Relaxed structures from a DFT study of gaseous Al(OiPr)3; name: triisopropoxoaluminium

They can include metastable forms and fragments. An ion may have rearranged or come apart. Learned potentials proposed many of the starting structures.

The neutral form of Al(OiPr)3 (1 Al, 9 C, 21 H and 3 O atoms, singlet), relaxed in ωB97X-D3(BJ):
34
pbc="F F F"
Al -0.001 -0.003 0.006
C 1.149 -3.16 -0.009
C 0.58 -2.469 -1.244
C 1.676 -1.937 -2.163
O -0.3 -1.42 -0.865
H 1.773 -4.023 -0.29
H 1.773 -2.455 0.567
H 0.334 -3.519 0.638
H -0.03 -3.198 -1.808
H 2.308 -1.214 -1.621
H 2.32 -2.754 -2.526
H 1.233 -1.434 -3.036
C 1.892 2.721 0.519
C 2.046 1.431 1.32
C 1.353 1.511 2.677
O 1.556 0.324 0.577
H 0.824 2.938 0.351
H 2.391 2.627 -0.458
H 2.338 3.575 1.054
H 3.123 1.244 1.484
H 0.277 1.709 2.543
H 1.472 0.562 3.224
H 1.779 2.319 3.293
C -2.763 1.042 -1.592
C -2.626 1.035 -0.072
C -3.308 -0.174 0.562
O -1.257 1.087 0.303
H -3.821 1.079 -1.895
H -2.314 0.128 -2.017
H -2.251 1.918 -2.019
H -3.093 1.954 0.328
H -4.387 -0.183 0.34
H -3.18 -0.155 1.656
H -2.867 -1.106 0.171

The cation of Al(OiPr)3 (1 Al, 9 C, 21 H and 3 O atoms, charge +1, doublet), relaxed in ωB97X-D3(BJ):
34
pbc="F F F"
Al 0.208 0.023 -0.268
C 0.737 -3.337 -0.485
C 0.586 -2.394 -1.668
C 1.919 -1.933 -2.238
O -0.186 -1.242 -1.264
H 1.265 -4.255 -0.784
H 1.323 -2.859 0.32
H -0.247 -3.625 -0.085
H -0.005 -2.883 -2.459
H 2.521 -1.431 -1.459
H 2.506 -2.789 -2.606
H 1.767 -1.239 -3.079
C 2.333 2.644 0.733
C 1.822 1.529 1.631
C 0.713 1.979 2.571
O 1.357 0.439 0.825
H 1.509 3.064 0.129
H 3.116 2.271 0.056
H 2.76 3.462 1.332
H 2.658 1.124 2.225
H -0.13 2.405 1.996
H 0.349 1.136 3.178
H 1.074 2.76 3.256
C -3.12 0.51 -1.436
C -2.439 1.01 -0.057
C -2.587 -0.011 1.052
O -1.157 1.24 -0.447
H -4.179 0.383 -1.167
H -2.65 -0.437 -1.728
H -2.999 1.277 -2.211
H -2.934 1.983 0.13
H -3.648 -0.168 1.294
H -2.079 0.349 1.961
H -2.165 -0.986 0.751

The anion of Al(OiPr)3 (1 Al, 9 C, 21 H and 3 O atoms, charge -1, doublet), relaxed in ωB97X-D3(BJ):
34
pbc="F F F"
Al 1.238 -0.511 0.275
C 1.405 -0.995 -3.706
C 1.04 -0.141 -2.489
C -0.209 0.707 -2.753
O 0.842 -0.972 -1.382
H 1.586 -0.374 -4.602
H 2.313 -1.583 -3.494
H 0.586 -1.701 -3.926
H 1.883 0.562 -2.306
H -0.425 1.319 -1.864
H -1.073 0.048 -2.946
H -0.073 1.374 -3.623
C -1.251 -3.271 1.962
C -0.875 -2.211 0.923
C -2.016 -1.21 0.713
O 0.298 -1.564 1.335
H -1.441 -2.789 2.937
H -2.155 -3.831 1.663
H -0.421 -3.983 2.091
H -0.706 -2.725 -0.047
H -2.234 -0.679 1.656
H -2.938 -1.714 0.37
H -1.726 -0.461 -0.04
C 1.032 3.465 1.139
C 0.966 1.994 1.558
C -0.161 1.75 2.567
O 0.8 1.2 0.421
H 0.092 3.754 0.638
H 1.187 4.13 2.008
H 1.858 3.617 0.426
H 1.927 1.747 2.064
H -1.134 2.001 2.108
H -0.031 2.363 3.477
H -0.184 0.687 2.849
